Relaxed crystal structures

BaTi3Ga5 (P63/mmc), relaxed in r2SCAN:
{"group": "P6_3/mmc", "cell": {"a": 4.431, "c": 22.092}, "sites": [["Ba", "2a", 0, 0, 0], ["Ti", "2c", "1/3", "2/3", 0.25], ["Ti", "4f", "1/3", "2/3", 0.6361], ["Ga", "2d", "1/3", "2/3", 0.75], ["Ga", "4e", 0, 0, 0.1806], ["Ga", "4f", "1/3", "2/3", 0.1086]]}

BaTi3Ga5 (P4/mmm), relaxed in r2SCAN:
{"group": "P4/mmm", "cell": {"a": 3.978, "c": 23.193}, "sites": [["Ti", "1a", 0, 0, 0], ["Ti", "1c", 0.5, 0.5, 0], ["Ga", "4i", 0, 0.5, 0.0875], ["Ba", "2g", 0, 0, 0.2088], ["Ga", "4i", 0, 0.5, 0.3314], ["Ti", "2g", 0, 0, 0.4148], ["Ti", "2h", 0.5, 0.5, 0.4174], ["Ga", "2e", 0, 0.5, 0.5]]}

BaTi3Ga5 (C2/m), relaxed in r2SCAN:
{"group": "C2/m", "cell": {"a": 129.027, "b": 4.086, "c": 5.463, "beta": 92.23}, "sites": [["Ba", "4i", 0.1462, 1, 0.4066], ["Ba", "4i", 0.2048, 1, 0.4588], ["Ba", "4i", 0.2651, 1, 0.5141], ["Ba", "4i", 0.3252, 1, 0.5698], ["Ti", "4i", 0.0108, 1, 0.0098], ["Ti", "4i", 0.0108, 1, 0.5099], ["Ti", "4i", 0.0323, 1, 0.0297], ["Ti", "4i", 0.0323, 1, 0.5297], ["Ti", "4i", 0.0539, 1, 0.0495], ["Ti", "4i", 0.0539, 1, 0.5496], ["Ti", "4i", 0.0754, 1, 0.0694], ["Ti", "4i", 0.0754, 1, 0.5692], ["Ti", "4i", 0.097, 1, 0.0878], ["Ti", "4i", 0.0969, 1, 0.5909], ["Ti", "4i", 0.1187, 1, 0.1056], ["Ti", "4i", 0.1187, 1, 0.6132], ["Ga", "4i", 0.1646, 1, 0.9214], ["Ga", "4i", 0.1842, 1, 0.94], ["Ga", "4i", 0.2251, 1, 0.9772], ["Ga", "4i", 0.2446, 1, 0.9954], ["Ga", "4i", 0.2856, 1, 0.0328], ["Ga", "4i", 0.3051, 1, 0.0506], ["Ga", "4i", 0.3465, 1, 0.0921], ["Ga", "4i", 0.3681, 1, 0.1249], ["Ga", "4i", 0.3729, 1, 0.6334], ["Ga", "4i", 0.3921, 1, 0.1506], ["Ga", "4i", 0.3926, 1, 0.6509], ["Ga", "4i", 0.4137, 1, 0.1705], ["Ga", "4i", 0.4139, 1, 0.6708], ["Ga", "4i", 0.4354, 1, 0.1905], ["Ga", "4i", 0.4354, 1, 0.6906], ["Ga", "4i", 0.4569, 1, 0.2104], ["Ga", "4i", 0.4569, 1, 0.7104], ["Ga", "4i", 0.4785, 1, 0.2302], ["Ga", "4i", 0.4784, 1, 0.7302], ["Ga", "4i", 0.5, 1, 0.25]]}

BaTi3Ga5 (Pmm2), relaxed in r2SCAN:
{"group": "Pmm2", "cell": {"a": 4.084, "b": 5.474, "c": 64.632}, "sites": [["Ba", "1a", 0, 0, 0], ["Ba", "1a", 0, 0, 0.1179], ["Ba", "1a", 0, 0, 0.2385], ["Ba", "1a", 0, 0, 0.3588], ["Ba", "1c", 0.5, 0, 0.0581], ["Ba", "1c", 0.5, 0, 0.1781], ["Ba", "1c", 0.5, 0, 0.2988], ["Ba", "1c", 0.5, 0, 0.4172], ["Ti", "2g", 0, 0.2498, 0.4792], ["Ti", "2g", 0, 0.2501, 0.5664], ["Ti", "2g", 0, 0.25, 0.6093], ["Ti", "2g", 0, 0.25, 0.6523], ["Ti", "2g", 0, 0.25, 0.6953], ["Ti", "2g", 0, 0.25, 0.7382], ["Ti", "2g", 0, 0.25, 0.7812], ["Ti", "2g", 0, 0.25, 0.8241], ["Ti", "2g", 0, 0.2497, 0.8671], ["Ti", "2g", 0, 0.251, 0.91], ["Ti", "2g", 0, 0.2512, 0.9521], ["Ti", "2g", 0, 0.2515, 0.5234], ["Ga", "1b", 0, 0.5, 0.0382], ["Ga", "1b", 0, 0.5, 0.077], ["Ga", "1b", 0, 0.5, 0.1587], ["Ga", "1b", 0, 0.5, 0.1976], ["Ga", "1b", 0, 0.5, 0.2792], ["Ga", "1b", 0, 0.5, 0.318], ["Ga", "1b", 0, 0.5, 0.3989], ["Ga", "1b", 0, 0.5, 0.4374], ["Ga", "1c", 0.5, 0, 0.4643], ["Ga", "1c", 0.5, 0, 0.5032], ["Ga", "1c", 0.5, 0, 0.5451], ["Ga", "1c", 0.5, 0, 0.5879], ["Ga", "1c", 0.5, 0, 0.6308], ["Ga", "1c", 0.5, 0, 0.6738], ["Ga", "1c", 0.5, 0, 0.7167], ["Ga", "1c", 0.5, 0, 0.7597], ["Ga", "1c", 0.5, 0, 0.8027], ["Ga", "1c", 0.5, 0, 0.8455], ["Ga", "1c", 0.5, 0, 0.8889], ["Ga", "1c", 0.5, 0, 0.9318], ["Ga", "1d", 0.5, 0.5, 0.0162], ["Ga", "1d", 0.5, 0.5, 0.0984], ["Ga", "1d", 0.5, 0.5, 0.1373], ["Ga", "1d", 0.5, 0.5, 0.219], ["Ga", "1d", 0.5, 0.5, 0.2578], ["Ga", "1d", 0.5, 0.5, 0.3394], ["Ga", "1d", 0.5, 0.5, 0.3779], ["Ga", "1d", 0.5, 0.5, 0.4589], ["Ga", "1d", 0.5, 0.5, 0.5016], ["Ga", "1d", 0.5, 0.5, 0.545], ["Ga", "1d", 0.5, 0.5, 0.5878], ["Ga", "1d", 0.5, 0.5, 0.6308], ["Ga", "1d", 0.5, 0.5, 0.6738], ["Ga", "1d", 0.5, 0.5, 0.7167], ["Ga", "1d", 0.5, 0.5, 0.7597], ["Ga", "1d", 0.5, 0.5, 0.8027], ["Ga", "1d", 0.5, 0.5, 0.8455], ["Ga", "1d", 0.5, 0.5, 0.8885], ["Ga", "1d", 0.5, 0.5, 0.9313], ["Ga", "1d", 0.5, 0.5, 0.9758]]}

BaTi3Ga5 (Cm), relaxed in r2SCAN:
{"group": "Cm", "cell": {"a": 8.545, "b": 4.069, "c": 83.633, "beta": 93.02}, "sites": [["Ga", "2a", 0, 0, 0], ["Ti", "2a", 0.3058, 0, 0.0107], ["Ga", "2a", 0.6142, 0, 0.0197], ["Ti", "2a", 0.9251, 0, 0.0314], ["Ga", "2a", 0.2316, 0, 0.0423], ["Ti", "2a", 0.5395, 0, 0.0529], ["Ga", "2a", 0.8463, 0, 0.0632], ["Ti", "2a", 0.1544, 0, 0.0739], ["Ga", "2a", 0.4618, 0, 0.0846], ["Ti", "2a", 0.769, 0, 0.0951], ["Ga", "2a", 0.0757, 0, 0.1057], ["Ti", "2a", 0.3827, 0, 0.1162], ["Ga", "2a", 0.6899, 0, 0.1268], ["Ti", "2a", -0.0031, 0, 0.1374], ["Ga", "2a", 0.3041, 0, 0.1479], ["Ti", "2a", 0.6114, 0, 0.1585], ["Ga", "2a", 0.9185, 0, 0.1691], ["Ti", "2a", 0.2256, 0, 0.1797], ["Ga", "2a", 0.5326, 0, 0.1902], ["Ti", "2a", 0.8397, 0, 0.2008], ["Ga", "2a", 0.1468, 0, 0.2114], ["Ti", "2a", 0.4538, 0, 0.222], ["Ga", "2a", 0.7609, 0, 0.2325], ["Ti", "2a", 0.0681, 0, 0.2431], ["Ga", "2a", 0.3751, 0, 0.2537], ["Ti", "2a", 0.6821, 0, 0.2642], ["Ga", "2a", -0.0108, 0, 0.2748], ["Ti", "2a", 0.2962, 0, 0.2854], ["Ga", "2a", 0.6034, 0, 0.296], ["Ti", "2a", 0.9105, 0, 0.3065], ["Ga", "2a", 0.2176, 0, 0.3171], ["Ti", "2a", 0.5247, 0, 0.3277], ["Ga", "2a", 0.8319, 0, 0.3383], ["Ti", "2a", 0.139, 0, 0.3488], ["Ga", "2a", 0.4463, 0, 0.3594], ["Ti", "2a", 0.7537, 0, 0.37], ["Ga", "2a", 0.0606, 0, 0.3806], ["Ti", "2a", 0.3677, 0, 0.3911], ["Ga", "2a", 0.6748, 0, 0.4017], ["Ti", "2a", -0.018, 0, 0.4123], ["Ga", "2a", 0.2887, 0, 0.4228], ["Ti", "2a", 0.5952, 0, 0.4335], ["Ga", "2a", 0.9027, 0, 0.4441], ["Ti", "2a", 0.21, 0, 0.4543], ["Ga", "2a", 0.5164, 0, 0.4653], ["Ti", "2a", 0.8215, 0, 0.4758], ["Ga", "2a", 0.1318, 0, 0.486], ["Ti", "2a", 0.4453, 0, 0.4972], ["Ga", "2a", 0.7657, 0, 0.5089], ["Ga", "2a", 0.101, 0, 0.5176], ["Ba", "2a", 0.4289, 0, 0.544], ["Ba", "2a", 0.4804, 0, 0.6048], ["Ba", "2a", 0.4915, 0, 0.6661], ["Ba", "2a", 0.543, 0, 0.7274], ["Ba", "2a", 0.5548, 0, 0.7887], ["Ba", "2a", 0.6061, 0, 0.85], ["Ba", "2a", 0.6191, 0, 0.9113], ["Ba", "2a", 0.6674, 0, 0.9731], ["Ga", "2a", 0.791, 0, 0.5754], ["Ga", "2a", 0.119, 0, 0.573], ["Ga", "2a", 0.8208, 0, 0.6342], ["Ga", "2a", 0.1507, 0, 0.6366], ["Ga", "2a", 0.8537, 0, 0.6979], ["Ga", "2a", 0.1809, 0, 0.6955], ["Ga", "2a", 0.8841, 0, 0.7568], ["Ga", "2a", 0.2137, 0, 0.7592], ["Ga", "2a", 0.9169, 0, 0.8205], ["Ga", "2a", 0.2441, 0, 0.8182], ["Ga", "2a", 0.9476, 0, 0.8795], ["Ga", "2a", 0.2775, 0, 0.8818], ["Ga", "2a", 0.9802, 0, 0.9429], ["Ga", "2a", 0.3075, 0, 0.9409]]}

BaTi3Ga5 (Pmma), relaxed in r2SCAN:
{"group": "Pmma", "cell": {"a": 4.07, "b": 44.929, "c": 7.829}, "sites": [["Ga", "2e", 0.25, 0, 0.1255], ["Ga", "2e", 0.25, 0, 0.6245], ["Ti", "4k", 0.25, 0.0439, 0.3749], ["Ti", "4k", 0.25, 0.0437, 0.8751], ["Ga", "4k", 0.25, 0.0874, 0.1242], ["Ga", "4k", 0.25, 0.0873, 0.626], ["Ti", "4k", 0.25, 0.1309, 0.3759], ["Ti", "4k", 0.25, 0.1314, 0.8742], ["Ga", "4k", 0.25, 0.1743, 0.1282], ["Ga", "4k", 0.25, 0.1747, 0.6218], ["Ti", "4k", 0.25, 0.2193, 0.3767], ["Ti", "4k", 0.25, 0.2164, 0.8731], ["Ga", "4k", 0.25, 0.2586, 0.1155], ["Ga", "4k", 0.25, 0.2652, 0.6259], ["Ba", "4k", 0.25, 0.3267, 0.2631], ["Ga", "4k", 0.25, 0.3845, 0.5873], ["Ga", "4k", 0.25, 0.3836, 0.9124], ["Ba", "4k", 0.25, 0.4418, 0.2498], ["Ga", "2f", 0.25, 0.5, 0.5879], ["Ga", "2f", 0.25, 0.5, 0.9119]]}

BaTi3Ga5 (P21/m), relaxed in r2SCAN:
{"group": "P2_1/m", "cell": {"a": 5.475, "b": 4.076, "c": 64.697, "beta": 88.85}, "sites": [["Ti", "2e", 0.1226, 0.25, 0.0107], ["Ga", "2e", 0.6226, 0.25, 0.0107], ["Ti", "2e", 0.3678, 0.75, 0.0322], ["Ga", "2e", 0.8679, 0.75, 0.0322], ["Ti", "2e", 0.6129, 0.25, 0.0536], ["Ga", "2e", 0.113, 0.25, 0.0536], ["Ti", "2e", 0.859, 0.75, 0.075], ["Ga", "2e", 0.3588, 0.75, 0.0751], ["Ti", "2e", 0.104, 0.25, 0.0965], ["Ga", "2e", 0.6038, 0.25, 0.0965], ["Ti", "2e", 0.3486, 0.75, 0.118], ["Ga", "2e", 0.8483, 0.75, 0.1178], ["Ti", "2e", 0.5945, 0.25, 0.1393], ["Ga", "2e", 0.0943, 0.25, 0.1394], ["Ti", "2e", 0.8394, 0.75, 0.1605], ["Ga", "2e", 0.3388, 0.75, 0.161], ["Ti", "2e", 0.0806, 0.25, 0.1823], ["Ga", "2e", 0.5819, 0.25, 0.1821], ["Ti", "2e", 0.3232, 0.75, 0.2043], ["Ga", "2e", 0.8274, 0.75, 0.203], ["Ti", "2e", 0.5854, 0.25, 0.2248], ["Ga", "2e", 0.084, 0.25, 0.2264], ["Ti", "2e", 0.8198, 0.75, 0.2449], ["Ga", "2e", 0.3208, 0.75, 0.2477], ["Ga", "2e", 0.5725, 0.25, 0.2683], ["Ga", "2e", 0.5459, 0.25, 0.3084], ["Ga", "2e", 0.5369, 0.75, 0.3302], ["Ga", "2e", 0.5313, 0.75, 0.3689], ["Ga", "2e", 0.5254, 0.25, 0.3904], ["Ga", "2e", 0.5166, 0.25, 0.4291], ["Ga", "2e", 0.5119, 0.75, 0.4505], ["Ga", "2e", 0.5025, 0.75, 0.4894], ["Ba", "2e", 0.0575, 0.75, 0.2939], ["Ba", "2e", 0.0332, 0.25, 0.3504], ["Ba", "2e", 0.0217, 0.75, 0.4098], ["Ba", "2e", 0.0069, 0.25, 0.4699]]}

BaTi3Ga5 (P6/mmm), relaxed in r2SCAN:
{"group": "P6/mmm", "cell": {"a": 5.626, "c": 6.861}, "sites": [["Ba", "1a", 0, 0, 0], ["Ti", "3g", 0.5, 0, 0.5], ["Ga", "1b", 0, 0, 0.5], ["Ga", "4h", "1/3", "2/3", 0.1832]]}

BaTi3Ga5 (C2/m), relaxed in r2SCAN:
{"group": "C2/m", "cell": {"a": 123.773, "b": 4.007, "c": 5.675, "beta": 90.84}, "sites": [["Ba", "4i", 0.1527, 0, 0.0507], ["Ba", "4i", 0.1743, 0, 0.5741], ["Ba", "4i", 0.2682, 0, 0.6305], ["Ba", "4i", 0.2892, 0, 0.165], ["Ti", "4i", 0.0112, 0, 0.0036], ["Ti", "4i", 0.0112, 0, 0.5036], ["Ti", "4i", 0.0336, 0, 0.0108], ["Ti", "4i", 0.0336, 0, 0.5108], ["Ti", "4i", 0.056, 0, 0.0179], ["Ti", "4i", 0.056, 0, 0.5179], ["Ti", "4i", 0.0783, 0, 0.0251], ["Ti", "4i", 0.0784, 0, 0.5251], ["Ti", "4i", 0.1005, 0, 0.0322], ["Ti", "4i", 0.101, 0, 0.5323], ["Ti", "4i", 0.1223, 0, 0.0394], ["Ti", "4i", 0.1244, 0, 0.5403], ["Ga", "4i", 0.1909, 0, 0.0531], ["Ga", "4i", 0.2074, 0, 0.3435], ["Ga", "4i", 0.2352, 0, 0.8612], ["Ga", "4i", 0.2517, 0, 0.1542], ["Ga", "4i", 0.3058, 0, 0.6401], ["Ga", "4i", 0.3221, 0, 0.9441], ["Ga", "4i", 0.3511, 0, 0.4524], ["Ga", "4i", 0.3669, 0, 0.1838], ["Ga", "4i", 0.3669, 0, 0.7303], ["Ga", "4i", 0.3881, 0, 0.2224], ["Ga", "4i", 0.3881, 0, 0.7058], ["Ga", "4i", 0.4105, 0, 0.2231], ["Ga", "4i", 0.4105, 0, 0.7196], ["Ga", "4i", 0.4328, 0, 0.2287], ["Ga", "4i", 0.4328, 0, 0.7283], ["Ga", "4i", 0.4552, 0, 0.2357], ["Ga", "4i", 0.4552, 0, 0.7356], ["Ga", "4i", 0.4776, 0, 0.2428], ["Ga", "4i", 0.4776, 0, 0.7428], ["Ga", "4i", 0.5, 0, 0.25]]}
